Relaxed structures: Pm-3n Mo3Si(100) on P63/mmc Mg(0001)

6 cells of Mo3Si(100) on 17 of Mg(0001), with [012] along [7-5-20]; the film is strained by +3.9% and −2.3% in the plane and −0.2% along its normal. The learned potential PET-MAD placed the film on the substrate, for up to three pairs of terminations. DFT then relaxed up to 6 Å on each side of the interface, with the rest of the substrate held and the rest of the film rigid, and the same atoms of each slab alone.

The interface (85 Mg, 90 Mo and 30 Si atoms), relaxed in r2SCAN+rVV10:
205
Lattice="-3.1418 10.8834 0 -10.9962 -8.1625 0 0 0 38.4" pbc="T T F"
Mg -10.996 -4.534 7.468
Mg -7.854 -4.534 7.468
Mg -12.567 -1.814 7.468
Mg -9.425 -1.814 7.468
Mg -6.283 -1.814 7.468
Mg -3.142 -1.814 7.468
Mg -10.996 0.907 7.468
Mg -7.854 0.907 7.468
Mg -4.712 0.907 7.468
Mg -1.571 0.907 7.468
Mg -12.567 3.628 7.468
Mg -9.425 3.628 7.468
Mg -6.283 3.628 7.468
Mg -3.142 3.628 7.468
Mg -7.854 6.349 7.468
Mg -4.712 6.349 7.468
Mg -3.142 9.07 7.468
Mg -10.995 -6.35 10.084
Mg -9.424 -3.629 10.084
Mg -6.282 -3.629 10.084
Mg -10.995 -0.908 10.084
Mg -7.853 -0.908 10.084
Mg -4.711 -0.908 10.084
Mg -1.57 -0.908 10.084
Mg -12.566 1.813 10.084
Mg -9.424 1.813 10.084
Mg -6.282 1.813 10.084
Mg -3.14 1.813 10.084
Mg -10.995 4.534 10.084
Mg -7.853 4.534 10.084
Mg -4.711 4.534 10.084
Mg -1.57 4.534 10.084
Mg -6.282 7.254 10.084
Mg -3.14 7.254 10.084
Mg -10.996 -4.535 12.681
Mg -7.854 -4.535 12.681
Mg -12.567 -1.814 12.681
Mg -9.425 -1.814 12.681
Mg -6.284 -1.814 12.681
Mg -3.142 -1.814 12.681
Mg -10.996 0.907 12.681
Mg -7.854 0.907 12.681
Mg -4.713 0.907 12.681
Mg -1.571 0.907 12.681
Mg -12.567 3.628 12.681
Mg -9.425 3.628 12.681
Mg -6.284 3.628 12.681
Mg -3.142 3.628 12.681
Mg -7.854 6.349 12.681
Mg -4.713 6.349 12.681
Mg -3.142 9.069 12.681
Mg -6.265 7.236 15.139
Mg -6.267 -3.546 15.247
Mg -4.729 -0.886 15.246
Mg -1.525 -0.932 15.203
Mg -12.592 1.771 15.216
Mg -6.269 1.846 15.215
Mg -3.121 1.792 15.172
Mg -4.692 4.53 15.246
Mg -1.567 4.477 15.172
Mg -10.984 -6.32 15.309
Mg -9.487 -3.582 15.319
Mg -10.972 -0.891 15.272
Mg -7.835 -0.882 15.31
Mg -9.504 1.878 15.313
Mg -7.886 4.538 15.289
Mg -10.987 4.586 15.291
Mg -3.13 7.254 15.312
Mg -3.116 -1.849 17.569
Mg -7.781 -4.266 17.689
Mg -12.474 -2.102 17.656
Mg -1.603 0.753 17.699
Mg -4.569 0.935 17.748
Mg -7.878 1.182 17.685
Mg -12.593 3.42 17.675
Mg -3.108 3.529 17.731
Mg -7.785 6.479 17.698
Mg -6.227 3.684 17.789
Mg -4.821 6.287 17.754
Mg -11.107 0.757 17.894
Mg -9.351 -1.607 17.99
Mg -11.011 -4.902 18.333
Mg -6.072 -1.631 18.283
Mg -9.381 3.961 18.35
Mg -3.305 8.853 18.261
Si -5.863 -3.947 20.224
Mo -2.957 -0.567 20.179
Si -0.391 0.24 20.231
Mo -2.539 1.92 20.204
Mo -2.127 4.497 20.241
Mo -6.868 5.252 20.218
Mo -6.434 7.735 20.174
Mo -8.471 -4.725 20.337
Si -10.6 -2.951 20.288
Mo -8.007 -2.342 20.328
Mo -12.733 -1.194 20.277
Mo -7.657 0.193 20.287
Si -5.116 1.069 20.336
Mo -12.384 1.343 20.312
Si -9.784 1.952 20.269
Mo -7.259 2.672 20.253
Mo -11.916 3.718 20.348
Si -4.281 6.087 20.335
Mo -10.993 -5.467 21.225
Mo -5.464 -1.448 21.209
Mo -10.197 -0.494 21.173
Mo -4.696 3.582 21.151
Mo -9.394 4.47 21.23
Mo -3.928 8.613 21.203
Mo -7.045 -3.701 22.626
Mo -9.409 -3.206 22.64
Mo -11.767 -2.768 22.625
Si -3.125 -1.86 22.557
Si -7.843 -0.959 22.617
Si -12.547 -0.035 22.612
Mo -1.563 0.403 22.594
Mo -3.903 0.876 22.614
Mo -6.273 1.288 22.631
Mo -8.622 1.773 22.622
Mo -10.978 2.209 22.637
Mo -13.343 2.703 22.625
Si -2.354 3.142 22.571
Si -7.037 4.025 22.577
Mo -3.119 5.879 22.629
Mo -5.491 6.289 22.613
Mo -7.832 6.764 22.595
Si -8.624 -5.938 22.65
Mo -10.997 -5.481 23.708
Mo -5.47 -1.409 23.699
Mo -10.196 -0.497 23.696
Mo -4.694 3.584 23.677
Mo -9.394 4.485 23.711
Mo -3.922 8.574 23.695
Mo -8.426 -4.692 25.003
Si -5.874 -3.899 25.003
Si -10.587 -2.992 25.003
Mo -8.036 -2.199 25.003
Mo -12.749 -1.292 25.003
Mo -2.928 -0.611 25.003
Si -0.376 0.182 25.003
Mo -7.64 0.296 25.003
Si -5.089 1.089 25.003
Mo -12.353 1.203 25.003
Mo -2.538 1.882 25.003
Si -9.802 1.996 25.003
Mo -7.251 2.789 25.003
Mo -11.963 3.696 25.003
Mo -2.142 4.377 25.003
Mo -6.855 5.284 25.003
Si -4.303 6.078 25.003
Mo -6.465 7.777 25.003
Mo -10.979 -5.488 26.188
Mo -5.481 -1.407 26.188
Mo -10.194 -0.5 26.188
Mo -4.696 3.581 26.188
Mo -9.408 4.488 26.188
Mo -3.91 8.57 26.188
Si -8.622 -5.936 27.424
Mo -7.049 -3.68 27.435
Mo -9.412 -3.21 27.433
Mo -11.761 -2.773 27.435
Si -3.124 -1.855 27.424
Si -7.837 -0.948 27.424
Si -12.549 -0.041 27.424
Mo -1.551 0.401 27.435
Mo -3.914 0.872 27.433
Mo -6.263 1.308 27.435
Mo -8.627 1.779 27.433
Mo -10.976 2.215 27.435
Mo -13.339 2.686 27.433
Si -2.338 3.134 27.424
Si -7.051 4.041 27.424
Mo -3.129 5.86 27.433
Mo -5.478 6.296 27.435
Mo -7.841 6.767 27.433
Mo -10.978 -5.486 28.652
Mo -5.48 -1.405 28.652
Mo -10.192 -0.498 28.652
Mo -4.694 3.583 28.652
Mo -9.407 4.49 28.652
Mo -3.909 8.572 28.652
Mo -8.44 -4.701 29.798
Mo -8.019 -2.192 29.796
Mo -12.732 -1.285 29.796
Mo -2.942 -0.62 29.798
Mo -7.655 0.287 29.798
Mo -12.367 1.194 29.798
Mo -2.521 1.889 29.796
Mo -7.234 2.796 29.796
Mo -11.947 3.703 29.796
Mo -2.156 4.368 29.798
Mo -6.869 5.275 29.798
Mo -6.448 7.784 29.796
Si -5.874 -3.897 29.966
Si -10.586 -2.99 29.966
Si -0.376 0.184 29.966
Si -5.088 1.091 29.966
Si -9.801 1.998 29.966
Si -4.303 6.079 29.966
Mo -10.982 -5.49 30.952
Mo -5.484 -1.409 30.952
Mo -10.196 -0.502 30.952
Mo -4.698 3.579 30.952
Mo -9.411 4.486 30.952
Mo -3.913 8.567 30.952

The strained slab of Pm-3n Mo3Si(100) alone (90 Mo and 30 Si atoms), relaxed in r2SCAN+rVV10:
120
Lattice="-3.1418 10.8834 0 -10.9962 -8.1625 0 0 0 24" pbc="T T F"
Si -5.875 -3.896 6.586
Si -10.587 -2.99 6.586
Si -0.377 0.184 6.586
Si -5.089 1.091 6.586
Si -9.804 1.999 6.586
Si -4.305 6.08 6.586
Mo -8.439 -4.668 6.749
Mo -8.023 -2.218 6.75
Mo -12.736 -1.311 6.749
Mo -2.941 -0.588 6.75
Mo -7.654 0.322 6.749
Mo -12.368 1.227 6.749
Mo -2.525 1.862 6.749
Mo -7.238 2.768 6.749
Mo -11.951 3.679 6.75
Mo -2.156 4.403 6.749
Mo -6.869 5.309 6.749
Mo -6.453 7.76 6.75
Mo -10.981 -5.483 7.558
Mo -5.482 -1.402 7.559
Mo -10.195 -0.495 7.559
Mo -4.697 3.586 7.558
Mo -9.41 4.493 7.558
Mo -3.912 8.573 7.559
Si -8.624 -5.936 9.002
Mo -7.045 -3.678 9.015
Mo -9.418 -3.204 9.015
Mo -11.758 -2.774 9.015
Si -3.126 -1.855 9.002
Si -7.839 -0.948 9.001
Si -12.551 -0.042 9.001
Mo -1.547 0.401 9.015
Mo -3.919 0.877 9.015
Mo -6.26 1.307 9.015
Mo -8.633 1.783 9.015
Mo -10.973 2.214 9.014
Mo -13.345 2.689 9.015
Si -2.341 3.134 9.001
Si -7.053 4.038 9
Mo -3.135 5.865 9.015
Mo -5.475 6.295 9.015
Mo -7.847 6.771 9.015
Mo -10.981 -5.483 10.112
Mo -5.483 -1.401 10.113
Mo -10.195 -0.495 10.112
Mo -4.697 3.586 10.112
Mo -9.409 4.493 10.112
Mo -3.911 8.574 10.113
Mo -8.427 -4.689 11.399
Si -5.875 -3.896 11.399
Si -10.588 -2.989 11.399
Mo -8.037 -2.196 11.399
Mo -12.75 -1.289 11.399
Mo -2.929 -0.608 11.399
Si -0.377 0.185 11.399
Mo -7.641 0.299 11.399
Si -5.09 1.092 11.399
Mo -12.354 1.206 11.399
Mo -2.539 1.885 11.399
Si -9.802 1.999 11.399
Mo -7.252 2.792 11.399
Mo -11.964 3.699 11.399
Mo -2.143 4.38 11.399
Mo -6.856 5.287 11.399
Si -4.304 6.081 11.399
Mo -6.466 7.78 11.399
Mo -10.98 -5.485 12.584
Mo -5.482 -1.404 12.584
Mo -10.195 -0.497 12.584
Mo -4.697 3.584 12.584
Mo -9.409 4.491 12.584
Mo -3.911 8.573 12.584
Si -8.623 -5.933 13.82
Mo -7.05 -3.677 13.831
Mo -9.413 -3.207 13.83
Mo -11.762 -2.77 13.831
Si -3.125 -1.852 13.82
Si -7.837 -0.945 13.82
Si -12.55 -0.038 13.82
Mo -1.552 0.404 13.831
Mo -3.915 0.875 13.83
Mo -6.264 1.311 13.831
Mo -8.628 1.782 13.83
Mo -10.977 2.218 13.831
Mo -13.34 2.688 13.83
Si -2.339 3.137 13.82
Si -7.052 4.044 13.82
Mo -3.13 5.863 13.83
Mo -5.479 6.299 13.831
Mo -7.842 6.77 13.83
Mo -10.979 -5.483 15.049
Mo -5.481 -1.402 15.049
Mo -10.193 -0.495 15.049
Mo -4.695 3.586 15.049
Mo -9.408 4.493 15.049
Mo -3.91 8.575 15.049
Mo -8.441 -4.698 16.195
Mo -8.02 -2.189 16.192
Mo -12.733 -1.282 16.192
Mo -2.943 -0.617 16.195
Mo -7.655 0.29 16.195
Mo -12.368 1.197 16.195
Mo -2.522 1.892 16.192
Mo -7.235 2.799 16.192
Mo -11.947 3.706 16.192
Mo -2.157 4.371 16.195
Mo -6.87 5.278 16.195
Mo -6.449 7.787 16.192
Si -5.875 -3.894 16.362
Si -10.587 -2.987 16.362
Si -0.377 0.187 16.362
Si -5.089 1.094 16.362
Si -9.802 2.001 16.362
Si -4.304 6.082 16.362
Mo -10.983 -5.487 17.349
Mo -5.485 -1.406 17.349
Mo -10.197 -0.499 17.349
Mo -4.699 3.582 17.349
Mo -9.412 4.489 17.349
Mo -3.914 8.57 17.349

The interface (85 Mg, 90 Mo and 30 Si atoms), relaxed in r2SCAN+rVV10:
205
Lattice="-3.1418 10.8834 0 -10.9962 -8.1625 0 0 0 35.84" pbc="T T F"
Mg -10.996 -4.534 6.514
Mg -7.854 -4.534 6.514
Mg -12.567 -1.814 6.514
Mg -9.425 -1.814 6.514
Mg -6.283 -1.814 6.514
Mg -3.142 -1.814 6.514
Mg -10.996 0.907 6.514
Mg -7.854 0.907 6.514
Mg -4.712 0.907 6.514
Mg -1.571 0.907 6.514
Mg -12.567 3.628 6.514
Mg -9.425 3.628 6.514
Mg -6.283 3.628 6.514
Mg -3.142 3.628 6.514
Mg -7.854 6.349 6.514
Mg -4.712 6.349 6.514
Mg -3.142 9.07 6.514
Mg -10.995 -6.35 9.131
Mg -9.424 -3.629 9.131
Mg -6.282 -3.629 9.131
Mg -10.995 -0.908 9.131
Mg -7.853 -0.908 9.131
Mg -4.711 -0.908 9.131
Mg -1.57 -0.908 9.131
Mg -12.566 1.813 9.131
Mg -9.424 1.813 9.131
Mg -6.282 1.813 9.131
Mg -3.14 1.813 9.131
Mg -10.995 4.534 9.131
Mg -7.853 4.534 9.131
Mg -4.711 4.534 9.131
Mg -1.57 4.534 9.131
Mg -6.282 7.254 9.131
Mg -3.14 7.254 9.131
Mg -10.996 -4.535 11.728
Mg -7.854 -4.535 11.728
Mg -12.567 -1.814 11.728
Mg -9.425 -1.814 11.728
Mg -6.284 -1.814 11.728
Mg -3.142 -1.814 11.728
Mg -10.996 0.907 11.728
Mg -7.854 0.907 11.728
Mg -4.713 0.907 11.728
Mg -1.571 0.907 11.728
Mg -12.567 3.628 11.728
Mg -9.425 3.628 11.728
Mg -6.284 3.628 11.728
Mg -3.142 3.628 11.728
Mg -7.854 6.349 11.728
Mg -4.713 6.349 11.728
Mg -3.142 9.069 11.728
Mg -7.111 2.121 14.069
Mg -2.945 7.4 14.102
Mg -2.936 1.873 14.249
Mg -4.883 4.266 14.202
Mg -6.417 7.36 14.164
Mg -4.641 -0.855 14.251
Mg -10.919 -0.85 14.326
Mg -1.567 -0.949 14.448
Mg -12.527 1.829 14.351
Mg -1.696 4.596 14.406
Mg -11.077 4.705 14.351
Mg -7.997 4.824 14.421
Mg -10.942 -6.399 14.473
Mg -9.525 -3.529 14.549
Mg -7.783 -0.785 14.451
Mg -6.253 -3.505 15.499
Mg -9.707 2.191 15.513
Mg -5.238 1.49 15.912
Mg -4.558 6.407 16.025
Mg -11.704 -5.064 17.061
Mg -5.609 -1.063 17.148
Mg -2.789 0.579 17.115
Mg -12.25 3.27 17.094
Mg -9.595 4.766 17.09
Mg -1.933 6.154 17.085
Mg -3.29 9.004 17.066
Mg -10.793 0.021 17.185
Mg -3.988 3.783 17.223
Mg -8.802 -4.632 17.33
Mg -8.37 -1.979 17.254
Mg -7.86 0.686 17.338
Mg -7.147 3.224 17.282
Mg -7.018 5.914 17.309
Mg -6.265 8.515 17.264
Mo -6.046 -3.532 18.579
Mo -9.869 2.356 18.622
Mo -10.721 -2.694 18.669
Mo -0.48 0.555 18.718
Mo -5.234 1.474 18.659
Mo -4.451 6.491 18.695
Si -8.376 -3.139 19.736
Mo -9.958 -5.416 19.815
Mo -4.4 -1.248 19.818
Mo -6.831 -0.818 19.813
Mo -9.157 -0.381 19.774
Si -2.869 1.041 19.78
Si -7.568 1.926 19.759
Si -12.263 2.759 19.752
Mo -5.992 4.226 19.793
Mo -8.327 4.639 19.79
Mo -10.751 5.073 19.795
Si -2.09 5.974 19.795
Si -6.798 6.982 19.761
Mo -5.204 9.223 19.828
Mo -11.554 0.076 19.913
Mo -1.346 3.284 19.873
Mo -2.829 8.688 19.901
Mo -3.625 3.725 19.989
Mo -6.017 -3.533 20.973
Mo -10.723 -2.638 21.006
Mo -0.504 0.55 21.036
Mo -5.23 1.449 21.027
Mo -9.929 2.362 20.996
Mo -4.438 6.463 21.049
Si -11.112 -5.116 22.226
Mo -8.56 -4.319 22.222
Mo -8.175 -1.844 22.215
Si -5.622 -1.048 22.211
Mo -3.063 -0.235 22.236
Si -10.317 -0.13 22.227
Mo -7.777 0.669 22.222
Mo -7.388 3.15 22.218
Mo -12.094 4.053 22.229
Si -9.543 4.863 22.2
Mo -6.991 5.663 22.219
Mo -6.606 8.138 22.232
Si -4.048 8.943 22.239
Mo -12.881 -0.94 22.268
Mo -12.48 1.59 22.259
Mo -2.674 2.227 22.274
Si -4.849 3.953 22.257
Mo -2.271 4.762 22.276
Mo -6.012 -3.532 23.439
Mo -9.93 2.366 23.448
Mo -10.713 -2.627 23.459
Mo -0.509 0.55 23.471
Mo -5.231 1.452 23.458
Mo -4.447 6.449 23.467
Mo -9.937 -5.338 24.653
Si -8.366 -3.079 24.655
Mo -4.439 -1.257 24.653
Mo -6.793 -0.819 24.654
Mo -9.151 -0.35 24.653
Mo -11.506 0.088 24.654
Si -2.868 1.002 24.655
Si -7.58 1.909 24.655
Si -12.293 2.816 24.655
Mo -1.295 3.262 24.654
Mo -3.653 3.731 24.653
Mo -6.008 4.169 24.654
Mo -8.366 4.638 24.653
Mo -10.721 5.076 24.654
Si -2.082 5.991 24.655
Si -6.795 6.898 24.655
Mo -2.868 8.72 24.653
Mo -5.223 9.157 24.654
Mo -6.01 -3.533 25.906
Mo -10.723 -2.626 25.906
Mo -0.512 0.548 25.906
Mo -5.224 1.455 25.906
Mo -9.937 2.362 25.906
Mo -4.439 6.443 25.906
Si -11.113 -5.119 27.032
Mo -8.563 -4.322 27.025
Mo -8.165 -1.836 27.025
Si -5.615 -1.038 27.032
Mo -12.878 -0.929 27.025
Mo -3.065 -0.241 27.025
Si -10.328 -0.131 27.032
Mo -7.778 0.667 27.025
Mo -12.491 1.573 27.025
Mo -2.667 2.245 27.025
Mo -7.38 3.152 27.025
Si -4.829 3.95 27.032
Mo -12.092 4.059 27.025
Mo -2.28 4.748 27.025
Si -9.542 4.857 27.032
Mo -6.993 5.655 27.025
Mo -6.594 8.14 27.025
Si -4.044 8.938 27.032
Mo -6.01 -3.535 28.453
Mo -10.722 -2.628 28.453
Mo -0.511 0.547 28.453
Mo -5.224 1.454 28.453
Mo -9.937 2.361 28.453
Mo -4.439 6.442 28.453
Mo -9.889 -5.363 29.269
Mo -4.391 -1.282 29.269
Mo -6.841 -0.802 29.268
Mo -9.104 -0.375 29.269
Mo -11.553 0.105 29.268
Mo -1.343 3.279 29.268
Mo -3.605 3.706 29.269
Mo -6.056 4.186 29.268
Mo -8.318 4.613 29.269
Mo -10.768 5.093 29.268
Mo -2.82 8.695 29.269
Mo -5.27 9.174 29.268
Si -8.367 -3.079 29.392
Si -2.868 1.002 29.392
Si -7.581 1.909 29.392
Si -12.294 2.816 29.392
Si -2.083 5.99 29.392
Si -6.796 6.897 29.392

The strained slab of Pm-3n Mo3Si(100) alone (90 Mo and 30 Si atoms), relaxed in r2SCAN+rVV10:
120
Lattice="-3.1418 10.8834 0 -10.9962 -8.1625 0 0 0 24" pbc="T T F"
Mo -6.022 -3.498 6.687
Mo -10.742 -2.625 6.687
Mo -0.523 0.597 6.687
Mo -5.243 1.468 6.687
Mo -9.954 2.384 6.688
Mo -4.456 6.464 6.687
Si -8.38 -3.052 7.663
Si -2.884 1.024 7.663
Si -7.597 1.932 7.662
Si -12.308 2.838 7.663
Si -2.099 6.018 7.663
Si -6.81 6.924 7.663
Mo -9.936 -5.34 7.825
Mo -4.438 -1.261 7.824
Mo -6.826 -0.766 7.822
Mo -9.151 -0.353 7.824
Mo -11.539 0.141 7.822
Mo -1.328 3.312 7.826
Mo -3.65 3.729 7.824
Mo -6.042 4.221 7.824
Mo -8.364 4.633 7.823
Mo -10.755 5.124 7.825
Mo -2.867 8.716 7.824
Mo -5.256 9.209 7.822
Mo -6.025 -3.51 8.978
Mo -10.739 -2.601 8.979
Mo -0.526 0.574 8.979
Mo -5.239 1.483 8.979
Mo -9.952 2.388 8.98
Mo -4.455 6.468 8.979
Si -11.13 -5.096 10.179
Mo -8.575 -4.29 10.182
Mo -8.188 -1.819 10.181
Si -5.633 -1.014 10.176
Mo -12.9 -0.912 10.18
Mo -3.076 -0.21 10.181
Si -10.345 -0.106 10.176
Mo -7.788 0.698 10.181
Mo -12.502 1.604 10.181
Mo -2.69 2.261 10.182
Mo -7.403 3.169 10.182
Si -4.847 3.974 10.176
Mo -12.115 4.075 10.182
Mo -2.291 4.78 10.182
Si -9.559 4.881 10.176
Mo -7.003 5.686 10.182
Mo -6.618 8.157 10.181
Si -4.062 8.961 10.175
Mo -6.025 -3.507 11.437
Mo -10.737 -2.598 11.437
Mo -0.527 0.57 11.437
Mo -5.239 1.479 11.437
Mo -9.952 2.386 11.438
Mo -4.454 6.47 11.437
Mo -9.952 -5.314 12.607
Si -8.382 -3.055 12.608
Mo -4.454 -1.233 12.607
Mo -6.809 -0.795 12.608
Mo -9.167 -0.326 12.607
Mo -11.522 0.112 12.608
Si -2.884 1.027 12.608
Si -7.596 1.933 12.608
Si -12.309 2.84 12.608
Mo -1.311 3.286 12.608
Mo -3.669 3.755 12.607
Mo -6.024 4.193 12.608
Mo -8.381 4.662 12.607
Mo -10.736 5.1 12.608
Si -2.098 6.015 12.608
Si -6.811 6.922 12.608
Mo -2.883 8.744 12.607
Mo -5.238 9.181 12.608
Mo -6.026 -3.509 13.86
Mo -10.738 -2.602 13.86
Mo -0.527 0.572 13.86
Mo -5.24 1.479 13.86
Mo -9.953 2.386 13.86
Mo -4.455 6.467 13.86
Si -11.129 -5.095 14.986
Mo -8.579 -4.298 14.979
Mo -8.181 -1.812 14.979
Si -5.63 -1.014 14.986
Mo -12.893 -0.905 14.979
Mo -3.081 -0.216 14.979
Si -10.343 -0.107 14.986
Mo -7.794 0.69 14.979
Mo -12.506 1.597 14.979
Mo -2.683 2.269 14.979
Mo -7.395 3.176 14.979
Si -4.845 3.974 14.986
Mo -12.108 4.083 14.979
Mo -2.295 4.772 14.979
Si -9.558 4.881 14.986
Mo -7.008 5.679 14.979
Mo -6.61 8.164 14.979
Si -4.06 8.962 14.986
Mo -6.025 -3.511 16.407
Mo -10.738 -2.604 16.407
Mo -0.527 0.571 16.407
Mo -5.24 1.478 16.407
Mo -9.952 2.385 16.407
Mo -4.454 6.466 16.407
Mo -9.905 -5.339 17.223
Mo -4.407 -1.258 17.223
Mo -6.856 -0.778 17.222
Mo -9.119 -0.351 17.223
Mo -11.569 0.129 17.222
Mo -1.358 3.303 17.222
Mo -3.621 3.73 17.223
Mo -6.071 4.21 17.222
Mo -8.334 4.637 17.223
Mo -10.784 5.117 17.222
Mo -2.836 8.719 17.223
Mo -5.286 9.198 17.222
Si -8.382 -3.055 17.346
Si -2.884 1.026 17.346
Si -7.597 1.933 17.346
Si -12.309 2.84 17.346
Si -2.099 6.014 17.346
Si -6.811 6.922 17.346
